Relaxed structures from a DFT study of Al in place of Hf paired with a vacancy of O at the 180° domain wall on (110) in polar orthorhombic (Pca21) Hf0.5Zr0.5O2

They can include metastable forms and reference structures, such as a clean host or a free molecule. Learned potentials proposed many of the starting structures, and made any amorphous part.

The defect with the wall at one place (AlHf35O143Zr36, charge +1), relaxed in r2SCAN+rVV10:
215
Lattice="10.1258 0 0 5.0629 7.2776 0 0.0004 -2.2373 32.5797" pbc="T T T"
O 2.201 2.008 0.04
O 7.269 2.007 0.037
Zr 7.657 3.932 0.73
Zr 12.721 3.932 0.735
Zr 2.402 0.145 0.843
Zr 7.466 0.145 0.844
O 4.567 2.886 1.027
O 9.628 2.891 1.029
O 6.295 5.619 1.018
O 11.358 5.62 1.021
O 8.838 5.661 1.11
O 13.901 5.661 1.112
O 3.73 0.572 2.465
O 8.793 0.572 2.466
O 6.969 3.266 2.524
O 12.032 3.265 2.526
O 1.191 0.601 2.634
O 6.254 0.6 2.635
Hf 5.016 6.085 2.757
Hf 10.079 6.085 2.757
Hf 5.038 2.304 2.909
Hf 10.1 2.304 2.91
O 4.407 4.245 3.403
O 9.47 4.246 3.404
O 6.904 5.75 3.759
O 11.966 5.749 3.76
Zr 2.494 0.446 4.338
Zr 7.556 0.446 4.339
Zr 7.568 3.959 4.455
Zr 12.63 3.959 4.457
O 3.774 2.115 4.635
O 8.836 2.115 4.636
O 6.29 2.231 4.718
O 11.353 2.231 4.718
O 9.41 6.651 4.67
O 14.473 6.65 4.67
O 3.766 4.303 6.134
O 8.828 4.303 6.133
O 1.798 -0.166 6.169
O 6.862 -0.166 6.171
O 6.28 4.425 6.207
O 11.343 4.425 6.208
Hf 5.03 2.584 6.387
Hf 10.094 2.583 6.388
Hf 5.012 6.09 6.519
Hf 10.076 6.09 6.519
O 4.372 0.775 7.041
O 9.435 0.775 7.043
O 6.915 2.277 7.395
O 11.979 2.278 7.393
Zr 7.548 4.23 7.94
Zr 12.61 4.229 7.941
Zr 2.458 0.456 8.087
Zr 7.52 0.457 8.092
O 8.778 5.938 8.21
O 13.839 5.938 8.211
O 4.437 3.228 8.312
O 9.501 3.227 8.311
O 6.224 5.961 8.395
O 11.287 5.962 8.398
O 1.194 0.881 9.732
O 6.257 0.878 9.738
O 3.745 0.928 9.829
O 8.807 0.928 9.833
O 7.064 3.586 9.805
O 12.125 3.593 9.807
Hf 9.956 6.402 10.002
Hf 15.019 6.401 9.998
Hf 5.094 2.605 10.124
Hf 10.152 2.606 10.126
O 4.725 4.528 10.764
O 9.778 4.528 10.76
O 7.889 6.125 10.893
O 12.963 6.123 10.905
Zr 2.441 0.774 11.556
Zr 7.506 0.77 11.572
Zr 7.689 4.262 11.674
Zr 12.756 4.259 11.68
O 0.462 -0.266 11.882
O 5.532 -0.275 11.89
O 3.803 2.457 11.871
O 8.862 2.46 11.879
O 6.323 2.494 11.973
O 11.387 2.497 11.964
O 6.354 4.69 13.313
O 11.422 4.689 13.314
O 3.126 0.093 13.373
O 8.169 0.123 13.399
O 8.899 4.718 13.487
O 13.96 4.723 13.499
Hf 5.071 2.93 13.59
Hf 10.137 2.928 13.588
Hf 10.091 -0.841 13.745
Hf 5.055 -0.857 13.762
O 10.749 1.09 14.25
O 5.667 1.09 14.275
O 3.181 2.594 14.6
O 8.273 2.588 14.662
Zr 2.523 0.796 15.246
Zr 7.583 4.585 15.154
Zr 12.64 4.572 15.18
Zr 7.545 0.809 15.324
O 1.225 -1.046 15.48
O 6.299 -1.044 15.495
O 5.763 3.456 15.521
O 10.803 3.489 15.509
O 3.784 -0.927 15.606
O 8.831 -0.908 15.58
O 11.352 1.148 16.954
O 3.766 1.264 17.029
O 8.274 4.042 17.011
O 13.363 3.951 17.005
O 6.278 1.095 17.058
O 8.82 1.259 17.145
Hf 10.083 -0.596 17.227
Hf 5.05 -0.584 17.306
Hf 10.054 2.967 17.322
Hf 5.066 2.932 17.351
O 10.808 4.883 17.843
O 5.728 4.879 17.859
O 8.272 -0.905 18.303
O 3.239 -0.792 18.444
Zr 2.428 1.132 18.632
Zr 7.539 1.043 18.896
Zr 7.623 4.615 18.944
Zr 12.679 4.571 18.931
O 11.339 2.77 18.996
O 10.853 -0.057 19.128
O 6.324 2.775 19.061
O 3.782 2.742 19.225
O 8.85 2.916 19.213
O 5.739 -0.128 19.315
O 8.452 0.526 20.63
O 11.481 4.827 20.613
O 6.415 4.933 20.616
O 14.016 5.007 20.708
O 9.049 5.146 20.742
Hf 10.184 3.203 20.828
Hf 5.154 3.153 20.864
Al 5.294 -0.705 21.034
Hf 10.19 -0.577 20.995
O 11.116 1.361 21.275
O 5.848 1.328 21.374
O 3.369 2.795 21.888
O 8.386 2.911 21.9
Zr 12.723 4.834 22.421
Zr 7.705 4.914 22.39
O 3.872 -0.364 22.488
Zr 7.602 1.104 22.528
O 6.336 -0.815 22.598
O 1.315 -0.722 22.729
Zr 2.502 1.185 22.717
O 8.907 -0.608 22.807
O 10.96 3.615 22.774
O 5.875 3.729 22.768
O 6.327 1.371 24.193
O 13.426 4.262 24.232
O 8.43 4.396 24.198
O 11.378 1.411 24.29
O 8.871 1.575 24.342
Hf 5.067 -0.297 24.423
O 3.822 1.568 24.405
Hf 10.133 -0.307 24.518
Hf 5.11 3.224 24.595
Hf 10.156 3.243 24.621
O 10.887 5.195 25.035
O 5.783 5.172 25.086
O 3.23 -0.585 25.448
O 8.321 -0.602 25.526
Zr 7.609 1.349 26.071
Zr 2.563 1.367 26.132
Zr 7.625 4.897 26.191
Zr 12.696 4.876 26.195
O 6.36 3.043 26.288
O 11.41 3.054 26.323
O 5.757 0.261 26.372
O 10.848 0.264 26.433
O 8.887 3.186 26.42
O 3.836 3.17 26.452
O 6.353 5.206 27.85
O 11.412 5.211 27.844
O 3.832 -1.917 27.921
O 3.273 0.751 27.91
O 8.329 0.775 27.892
O 13.958 5.351 27.945
Hf 5.084 3.506 28.125
Hf 10.138 3.504 28.122
Hf 5.116 -0.27 28.244
Hf 10.161 -0.271 28.268
O 5.768 1.7 28.726
O 10.827 1.706 28.747
O 8.265 3.205 29.111
O 13.332 3.193 29.12
Zr 12.686 5.146 29.684
Zr 7.63 5.152 29.681
Zr 2.594 1.377 29.847
Zr 7.657 1.381 29.832
O 1.338 -0.416 29.933
O 6.404 -0.413 29.924
O 5.672 4.151 30.037
O 10.729 4.155 30.032
O 3.895 -0.393 30.121
O 8.949 -0.387 30.126
O 3.854 1.805 31.463
O 8.915 1.809 31.457
O 6.364 1.853 31.549
O 8.104 4.517 31.532
O 13.165 4.512 31.533
O 11.427 1.855 31.555
Hf 5.218 0.049 31.74
Hf 10.276 0.051 31.745
Hf 5.012 3.53 31.865
Hf 10.075 3.53 31.866
O 0.315 -1.825 32.483
O 5.384 -1.826 32.48

The defect with the wall at one place (AlHf35O143Zr36, charge +1), relaxed in r2SCAN+rVV10:
215
Lattice="10.1258 0 0 5.0629 7.2776 0 0.0004 -2.2373 32.5797" pbc="T T T"
O 2.276 2.008 0.048
O 7.342 2.01 0.046
Zr 7.731 3.937 0.703
Zr 12.792 3.935 0.712
Zr 2.48 0.145 0.825
Zr 7.544 0.147 0.823
O 4.641 2.889 1.034
O 9.708 2.897 1.033
O 6.37 5.619 1.02
O 11.433 5.623 1.027
O 8.911 5.658 1.12
O 13.973 5.658 1.117
O 3.814 0.573 2.466
O 8.88 0.578 2.458
O 7.056 3.264 2.53
O 12.122 3.273 2.532
O 1.275 0.604 2.638
O 6.337 0.607 2.641
Hf 5.099 6.091 2.732
Hf 10.164 6.094 2.739
Hf 5.125 2.311 2.898
Hf 10.199 2.312 2.897
O 4.5 4.25 3.405
O 9.563 4.253 3.415
O 6.987 5.754 3.758
O 12.043 5.757 3.783
Zr 2.589 0.456 4.318
Zr 7.659 0.465 4.31
Zr 7.668 3.963 4.405
Zr 12.731 3.967 4.44
O 3.88 2.113 4.635
O 8.945 2.121 4.638
O 6.401 2.243 4.749
O 11.462 2.237 4.723
O 9.49 6.643 4.67
O 14.552 6.638 4.659
O 3.89 4.286 6.122
O 1.889 -0.174 6.154
O 6.942 -0.072 6.159
O 8.948 4.292 6.156
O 6.424 4.403 6.202
O 11.454 4.443 6.236
Hf 10.223 2.548 6.405
Hf 5.12 2.592 6.392
Hf 5.12 6.073 6.482
Hf 10.223 6.157 6.498
O 9.515 0.748 7.005
O 4.428 0.791 7.026
O 1.941 2.268 7.388
O 6.926 2.373 7.673
Zr 7.789 4.263 7.827
Zr 12.715 4.258 7.945
Zr 2.509 0.458 8.072
Zr 7.632 0.483 8.119
O 8.946 5.945 8.21
O 13.981 5.912 8.172
O 4.429 3.158 8.321
O 9.561 3.077 8.356
O 6.385 5.902 8.365
O 11.44 6.054 8.368
O 12.02 3.65 9.742
O 8.761 0.671 9.784
O 3.714 0.761 9.782
O 11.256 1.002 9.795
O 6.23 0.949 9.914
Al 10.437 2.785 9.985
Hf 10.114 6.329 10.037
Hf 5.02 6.351 9.99
Hf 4.847 2.498 10.175
O 9.387 4.397 10.5
O 4.329 4.528 10.573
O 6.863 5.974 10.97
O 11.874 6.03 11.101
Zr 2.376 0.725 11.557
Zr 7.644 0.809 11.569
O 6.295 2.832 11.671
Zr 12.625 4.273 11.738
O 11.255 2.593 11.833
O 4.231 -0.492 11.921
O 9.441 -0.364 11.942
O 3.722 2.348 11.896
Zr 7.766 4.348 11.875
O 8.736 2.44 12.104
O 1.806 0.163 13.386
O 6.847 0.252 13.361
O 3.839 4.572 13.36
O 8.934 4.619 13.474
O 11.411 4.72 13.512
Hf 5.106 2.894 13.636
O 6.376 4.738 13.554
Hf 10.134 2.846 13.652
Hf 10.129 -0.901 13.788
Hf 5.086 -0.845 13.773
O 4.394 1.082 14.228
O 9.484 1.037 14.309
O 6.926 2.582 14.646
O 12.005 2.557 14.634
Zr 12.671 4.515 15.235
Zr 7.62 4.538 15.298
Zr 2.542 0.773 15.355
Zr 7.613 0.78 15.354
O 3.828 -1.045 15.488
O 4.414 3.441 15.542
O 13.935 6.192 15.484
O 1.279 -0.944 15.613
O 6.346 -0.934 15.581
O 9.447 3.424 15.589
O 3.819 1.11 17.007
O 8.877 1.094 17.022
O 6.337 1.243 17.09
O 11.4 1.24 17.096
O 6.899 3.92 17.076
O 11.97 3.926 17.05
Hf 5.093 -0.605 17.279
Hf 10.148 -0.609 17.285
Hf 5.06 2.895 17.416
Hf 10.129 2.891 17.424
O 4.411 4.862 17.904
O 9.471 4.869 17.903
O 1.905 -0.916 18.279
O 6.969 -0.914 18.27
Zr 2.544 1.034 18.841
Zr 7.604 1.037 18.841
Zr 7.578 4.544 19.005
Zr 12.64 4.544 18.991
O 3.767 2.749 19.09
O 8.831 2.75 19.095
O 4.502 0.041 19.191
O 9.564 0.038 19.198
O 6.277 2.769 19.284
O 11.346 2.774 19.284
O 6.318 4.969 20.622
O 11.381 4.971 20.616
O 2.069 0.399 20.692
O 7.131 0.399 20.692
O 8.871 5.019 20.714
O 13.932 5.018 20.71
Hf 4.953 3.213 20.899
Hf 10.02 3.213 20.901
Hf 5.159 -0.584 21.022
Hf 10.222 -0.585 21.024
O 4.788 1.337 21.64
O 9.855 1.338 21.643
O 7.968 2.934 21.777
O 13.028 2.934 21.777
Zr 7.577 4.858 22.47
Zr 12.639 4.859 22.466
Zr 2.705 1.071 22.579
Zr 7.769 1.071 22.578
O 1.334 -0.691 22.85
O 3.876 -0.732 22.758
O 6.395 -0.691 22.848
O 8.938 -0.732 22.757
O 5.604 3.814 22.765
O 10.668 3.817 22.766
O 6.441 1.498 24.201
O 11.504 1.499 24.201
O 8.265 4.19 24.262
O 13.327 4.191 24.26
O 3.918 1.526 24.37
O 8.981 1.526 24.37
Hf 5.155 -0.267 24.49
Hf 10.218 -0.266 24.491
Hf 5.133 3.23 24.644
Hf 10.196 3.23 24.645
O 5.763 5.172 25.141
O 10.825 5.172 25.141
O 3.267 -0.602 25.495
O 8.33 -0.602 25.494
Zr 2.615 1.372 26.071
Zr 7.677 1.373 26.07
Zr 7.667 4.885 26.188
Zr 12.729 4.885 26.187
O 5.824 0.3 26.404
O 10.887 0.3 26.404
O 6.397 3.041 26.37
O 11.46 3.041 26.371
O 3.88 3.157 26.453
O 8.943 3.156 26.453
O 3.309 0.759 27.903
O 8.373 0.759 27.902
O 6.406 5.229 27.867
O 11.469 5.229 27.867
O 8.955 5.35 27.94
O 14.018 5.35 27.939
Hf 5.141 3.51 28.118
Hf 10.204 3.51 28.118
Hf 5.158 -0.262 28.25
Hf 10.222 -0.262 28.251
O 5.799 1.701 28.775
O 10.861 1.701 28.776
O 8.318 3.204 29.125
O 13.382 3.204 29.126
Zr 7.688 5.156 29.671
Zr 12.75 5.156 29.669
Zr 2.65 1.383 29.819
Zr 7.713 1.383 29.817
O 1.395 -0.414 29.942
O 6.457 -0.414 29.941
O 5.734 4.154 30.043
O 10.797 4.154 30.043
O 3.947 -0.392 30.128
O 9.01 -0.391 30.127
O 3.915 1.804 31.464
O 8.978 1.806 31.464
O 8.172 4.513 31.537
O 13.233 4.514 31.536
O 6.427 1.853 31.558
O 11.49 1.854 31.562
Hf 5.278 0.049 31.727
Hf 10.342 0.049 31.728
Hf 5.079 3.531 31.852
Hf 10.144 3.532 31.855
O 0.387 -1.825 32.492
O 5.452 -1.824 32.492

The defect with the wall at one place (AlHf35O143Zr36, charge +1), relaxed in r2SCAN+rVV10:
215
Lattice="10.1258 0 0 5.0629 7.2776 0 0.0004 -2.2373 32.5797" pbc="T T T"
O 2.197 2.006 0.044
O 7.259 2.006 0.046
Zr 7.649 3.93 0.73
Zr 12.713 3.931 0.729
Zr 2.396 0.143 0.841
Zr 7.458 0.143 0.843
O 4.56 2.888 1.033
O 9.622 2.887 1.033
O 6.287 5.618 1.026
O 11.35 5.618 1.026
O 8.83 5.658 1.118
O 13.893 5.658 1.117
O 3.723 0.57 2.47
O 8.786 0.57 2.471
O 6.965 3.264 2.531
O 12.027 3.263 2.529
O 1.184 0.598 2.639
O 6.246 0.599 2.64
Hf 5.009 6.084 2.755
Hf 10.072 6.084 2.756
Hf 5.034 2.304 2.91
Hf 10.095 2.303 2.909
O 4.404 4.245 3.411
O 9.467 4.244 3.413
O 6.896 5.748 3.767
O 11.962 5.749 3.765
Zr 2.489 0.446 4.335
Zr 7.551 0.445 4.337
Zr 7.564 3.959 4.455
Zr 12.626 3.956 4.45
O 3.771 2.112 4.64
O 8.833 2.113 4.642
O 6.288 2.23 4.725
O 11.349 2.228 4.722
O 9.405 6.648 4.675
O 14.468 6.65 4.675
O 3.763 4.3 6.136
O 8.822 4.302 6.142
O 1.797 -0.17 6.173
O 6.857 -0.167 6.176
O 6.276 4.422 6.216
O 11.339 4.423 6.207
Hf 5.028 2.582 6.389
Hf 10.088 2.583 6.383
Hf 5.012 6.089 6.515
Hf 10.071 6.087 6.519
O 4.369 0.771 7.047
O 9.435 0.776 7.052
O 6.915 2.278 7.404
O 11.976 2.276 7.389
Zr 7.542 4.228 7.946
Zr 12.612 4.227 7.926
Zr 2.456 0.458 8.082
Zr 7.518 0.454 8.088
O 8.774 5.936 8.219
O 13.839 5.937 8.208
O 4.438 3.218 8.317
O 9.496 3.227 8.317
O 6.224 5.963 8.403
O 11.287 5.954 8.399
O 1.19 0.881 9.736
O 6.259 0.879 9.739
O 3.744 0.926 9.829
O 8.804 0.929 9.843
O 7.065 3.598 9.826
O 12.123 3.568 9.791
Hf 9.955 6.395 9.996
Hf 15.012 6.406 9.991
Hf 5.097 2.599 10.138
Hf 10.145 2.606 10.123
O 4.697 4.525 10.736
O 9.792 4.525 10.778
O 7.912 6.122 10.934
O 12.945 6.129 10.892
Zr 2.445 0.785 11.546
Zr 7.493 0.771 11.576
Zr 12.771 4.249 11.624
Zr 7.686 4.255 11.704
O 0.484 -0.299 11.882
O 5.522 -0.258 11.877
O 3.807 2.453 11.895
O 8.855 2.455 11.88
O 6.319 2.506 11.989
O 11.382 2.497 11.978
O 11.418 4.71 13.282
O 8.2 0.082 13.389
O 3.116 0.173 13.392
O 6.344 4.656 13.376
O 13.958 4.716 13.425
O 8.884 4.717 13.534
Hf 10.106 2.903 13.593
Hf 10.124 -0.856 13.746
Hf 4.988 -0.812 13.729
Hf 5.09 2.931 13.671
O 5.694 1.087 14.249
O 10.732 1.082 14.268
O 8.244 2.573 14.625
O 3.216 2.684 14.765
Zr 12.565 4.632 14.982
Zr 7.554 4.546 15.248
Zr 2.552 0.831 15.315
Zr 7.61 0.784 15.303
O 6.281 -1.024 15.41
O 1.264 -1.021 15.463
O 10.854 3.451 15.48
O 8.848 -1.052 15.598
O 3.784 -0.876 15.59
O 5.74 3.384 15.65
O 6.404 1.075 16.983
O 11.466 1.155 16.987
O 8.426 3.995 16.987
O 8.944 1.215 17.073
O 3.972 1.371 17.099
Hf 5.118 -0.572 17.203
Hf 10.209 -0.64 17.237
Al 5.306 2.791 17.391
Hf 10.181 2.915 17.358
O 5.817 4.794 17.746
O 11.071 4.847 17.672
O 8.406 -0.995 18.247
O 3.306 -0.878 18.26
Zr 2.635 1.13 18.757
Zr 7.654 1.051 18.791
O 3.857 3.114 18.87
Zr 7.591 4.593 18.893
O 6.329 2.676 18.977
O 5.881 -0.155 19.142
O 10.925 -0.065 19.135
O 11.429 2.762 19.097
Zr 12.618 4.669 19.084
O 8.899 2.884 19.168
O 8.354 0.474 20.599
O 3.351 0.601 20.566
O 6.316 4.864 20.556
O 11.366 4.904 20.651
O 8.861 5.062 20.709
Hf 5.061 3.191 20.787
O 13.937 5.057 20.772
Hf 10.127 3.182 20.882
Hf 10.164 -0.564 20.964
Hf 5.081 -0.543 20.988
O 5.815 1.405 21.408
O 10.841 1.382 21.453
O 3.228 2.899 21.82
O 8.319 2.881 21.894
Zr 7.598 4.839 22.436
Zr 12.678 4.857 22.496
Zr 2.553 1.114 22.562
Zr 7.623 1.091 22.567
O 1.29 -0.743 22.656
O 6.34 -0.732 22.688
O 5.755 3.743 22.733
O 3.819 -0.591 22.793
O 8.893 -0.608 22.825
O 10.845 3.742 22.792
O 6.344 1.42 24.221
O 11.41 1.415 24.226
O 8.328 4.276 24.238
O 3.824 1.564 24.324
O 8.887 1.555 24.349
O 13.397 4.252 24.256
Hf 5.08 -0.286 24.488
Hf 10.15 -0.285 24.491
Hf 5.107 3.221 24.608
Hf 10.152 3.222 24.632
O 5.79 5.178 25.06
O 10.853 5.183 25.078
O 3.25 -0.592 25.518
O 8.316 -0.603 25.527
Zr 2.564 1.363 26.08
Zr 7.621 1.358 26.085
Zr 7.625 4.883 26.197
Zr 12.69 4.878 26.211
O 6.353 3.046 26.323
O 11.413 3.044 26.334
O 5.768 0.287 26.411
O 10.838 0.282 26.417
O 3.838 3.156 26.44
O 8.893 3.165 26.444
O 3.256 0.766 27.905
O 8.32 0.765 27.906
O 6.343 5.213 27.851
O 11.406 5.215 27.857
O 13.955 5.348 27.945
O 8.891 5.35 27.942
Hf 5.079 3.502 28.126
Hf 10.139 3.504 28.132
Hf 5.095 -0.266 28.258
Hf 10.16 -0.267 28.258
O 5.75 1.701 28.759
O 10.808 1.702 28.764
O 8.257 3.2 29.122
O 13.319 3.2 29.119
Zr 7.619 5.15 29.683
Zr 12.683 5.15 29.686
Zr 2.584 1.38 29.834
Zr 7.648 1.378 29.836
O 1.329 -0.417 29.934
O 6.392 -0.416 29.936
O 5.664 4.152 30.041
O 10.727 4.153 30.043
O 3.881 -0.392 30.128
O 8.943 -0.393 30.13
O 3.844 1.805 31.465
O 8.906 1.805 31.466
O 8.096 4.513 31.538
O 13.159 4.512 31.539
O 6.355 1.852 31.56
O 11.418 1.852 31.56
Hf 5.207 0.048 31.741
Hf 10.27 0.048 31.741
Hf 5.005 3.528 31.866
Hf 10.067 3.528 31.868
O 0.311 -1.827 32.488
O 5.373 -1.827 32.49

The defect with the wall at one place (AlHf35O143Zr36, charge +1), relaxed in r2SCAN+rVV10:
215
Lattice="10.1258 0 0 5.0629 7.2776 0 0.0004 -2.2373 32.5797" pbc="T T T"
O 2.197 2.007 0.045
O 7.259 2.007 0.046
Zr 7.648 3.931 0.733
Zr 12.712 3.932 0.732
Zr 2.393 0.144 0.841
Zr 7.456 0.144 0.842
O 4.56 2.89 1.033
O 9.623 2.89 1.032
O 6.286 5.619 1.026
O 11.349 5.618 1.026
O 8.828 5.659 1.116
O 13.891 5.659 1.115
O 3.72 0.575 2.465
O 8.783 0.574 2.465
O 6.96 3.266 2.533
O 12.022 3.266 2.531
O 1.179 0.602 2.641
O 6.242 0.603 2.642
Hf 5.003 6.088 2.755
Hf 10.066 6.088 2.755
Hf 5.029 2.309 2.911
Hf 10.09 2.309 2.909
O 4.391 4.248 3.41
O 9.455 4.248 3.411
O 6.881 5.748 3.771
O 11.946 5.748 3.768
Zr 2.482 0.453 4.334
Zr 7.544 0.453 4.335
Zr 7.555 3.967 4.461
Zr 12.619 3.965 4.455
O 3.761 2.119 4.639
O 8.823 2.12 4.637
O 6.276 2.248 4.733
O 11.338 2.245 4.729
O 9.391 6.646 4.667
O 14.453 6.646 4.669
O 3.749 4.303 6.148
O 8.808 4.306 6.15
O 1.782 -0.15 6.154
O 6.843 -0.148 6.152
O 11.328 4.423 6.241
O 6.264 4.425 6.255
Hf 5.005 2.589 6.393
Hf 10.064 2.591 6.383
Hf 5.003 6.101 6.516
Hf 10.062 6.097 6.514
O 4.33 0.768 7.015
O 9.392 0.773 7.015
O 6.847 2.279 7.442
O 11.906 2.279 7.432
Zr 7.521 4.236 7.983
Zr 12.597 4.237 7.961
Zr 2.463 0.483 8.082
Zr 7.524 0.476 8.083
O 8.804 5.916 8.246
O 13.87 5.918 8.242
O 4.315 3.152 8.336
O 9.372 3.16 8.328
O 11.322 6.025 8.349
O 6.261 6.034 8.365
O 3.718 0.819 9.769
O 8.784 0.814 9.767
O 6.816 3.645 9.833
O 11.881 3.625 9.803
O 1.174 0.943 9.855
O 6.233 0.945 9.852
Hf 4.991 6.389 10.016
Hf 10.051 6.376 10.001
Hf 4.978 2.607 10.181
Hf 10.029 2.61 10.15
O 4.313 4.577 10.662
O 9.381 4.578 10.685
O 11.927 6.076 11.027
O 6.835 6.076 11.1
Zr 2.45 0.768 11.568
Zr 7.5 0.752 11.574
Zr 12.564 4.251 11.669
O 8.729 2.455 11.837
Zr 7.471 4.252 11.75
O 4.377 -0.263 11.922
O 9.455 -0.252 11.948
O 3.678 2.458 11.892
O 6.186 2.499 12.068
O 11.249 2.499 12.051
O 7.029 0.108 13.431
O 11.294 4.689 13.352
O 13.835 4.718 13.426
O 1.974 0.211 13.469
O 6.224 4.66 13.459
O 8.766 4.719 13.498
Hf 9.873 2.899 13.622
Hf 5.023 -0.861 13.725
Hf 10.146 -0.873 13.746
Hf 4.89 2.956 13.755
O 4.64 1.032 14.328
O 9.707 1.022 14.382
O 7.856 2.64 14.545
O 2.972 2.76 14.873
Zr 12.449 4.648 15.04
Zr 2.693 0.769 15.331
Zr 7.722 0.761 15.308
Zr 7.458 4.543 15.303
O 3.801 -1.027 15.526
O 6.286 -0.927 15.525
O 10.623 3.443 15.454
O 13.921 6.162 15.511
O 1.267 -0.954 15.565
O 5.538 3.388 15.683
O 6.467 1.149 16.957
O 11.531 1.216 16.951
O 8.361 3.903 17.005
O 8.997 1.178 17.126
O 4.029 1.305 17.149
Hf 5.153 -0.545 17.216
Hf 10.231 -0.632 17.251
Al 5.296 2.797 17.425
Hf 10.185 2.901 17.373
O 11.118 4.805 17.626
O 5.843 4.784 17.757
O 8.41 -1.019 18.213
O 3.318 -0.909 18.233
Zr 2.644 1.122 18.757
Zr 7.671 1.058 18.794
O 3.87 3.107 18.839
Zr 7.604 4.58 18.896
O 6.331 2.662 19.02
O 5.913 -0.181 19.125
O 10.949 -0.066 19.125
O 11.448 2.751 19.128
Zr 12.633 4.657 19.074
O 8.917 2.874 19.185
O 8.371 0.454 20.595
O 3.373 0.586 20.559
O 6.332 4.866 20.564
O 11.384 4.902 20.648
O 8.882 5.052 20.715
Hf 5.082 3.184 20.796
O 13.957 5.044 20.764
Hf 10.15 3.174 20.888
Hf 5.101 -0.555 20.992
Hf 10.183 -0.575 20.968
O 5.829 1.386 21.412
O 10.855 1.366 21.458
O 3.241 2.886 21.813
O 8.334 2.869 21.897
Zr 7.618 4.83 22.436
Zr 12.697 4.847 22.491
Zr 2.569 1.102 22.563
Zr 7.64 1.08 22.567
O 1.309 -0.754 22.661
O 6.359 -0.746 22.692
O 5.77 3.73 22.732
O 3.84 -0.6 22.79
O 8.914 -0.62 22.82
O 10.865 3.734 22.794
O 6.36 1.412 24.22
O 11.425 1.407 24.226
O 8.342 4.269 24.239
O 8.903 1.546 24.348
O 3.838 1.555 24.323
O 13.411 4.243 24.253
Hf 5.095 -0.294 24.49
Hf 10.165 -0.293 24.493
Hf 5.12 3.212 24.61
Hf 10.166 3.213 24.633
O 5.802 5.169 25.059
O 10.863 5.175 25.081
O 3.261 -0.599 25.516
O 8.327 -0.61 25.524
Zr 2.576 1.356 26.079
Zr 7.633 1.351 26.084
Zr 7.636 4.876 26.197
Zr 12.7 4.872 26.211
O 6.364 3.039 26.324
O 11.425 3.036 26.334
O 5.778 0.282 26.412
O 10.848 0.276 26.417
O 3.85 3.149 26.438
O 8.904 3.158 26.444
O 6.351 5.208 27.85
O 3.263 0.761 27.905
O 8.327 0.76 27.906
O 11.415 5.211 27.855
O 8.899 5.346 27.941
O 13.963 5.343 27.944
Hf 5.086 3.498 28.128
Hf 10.147 3.5 28.133
Hf 5.102 -0.27 28.259
Hf 10.167 -0.271 28.258
O 5.755 1.697 28.759
O 10.813 1.697 28.764
O 8.262 3.197 29.121
O 13.325 3.197 29.118
Zr 7.625 5.148 29.682
Zr 12.689 5.148 29.685
Zr 2.589 1.377 29.835
Zr 7.653 1.376 29.837
O 1.335 -0.42 29.935
O 6.397 -0.419 29.936
O 5.668 4.15 30.041
O 10.731 4.152 30.043
O 3.886 -0.394 30.127
O 8.948 -0.395 30.129
O 3.845 1.804 31.465
O 8.908 1.804 31.466
O 8.098 4.514 31.537
O 13.161 4.513 31.538
O 6.358 1.852 31.559
O 11.42 1.853 31.559
Hf 5.209 0.049 31.742
Hf 10.273 0.049 31.742
Hf 5.006 3.528 31.867
Hf 10.068 3.528 31.868
O 0.313 -1.827 32.487
O 5.375 -1.827 32.488
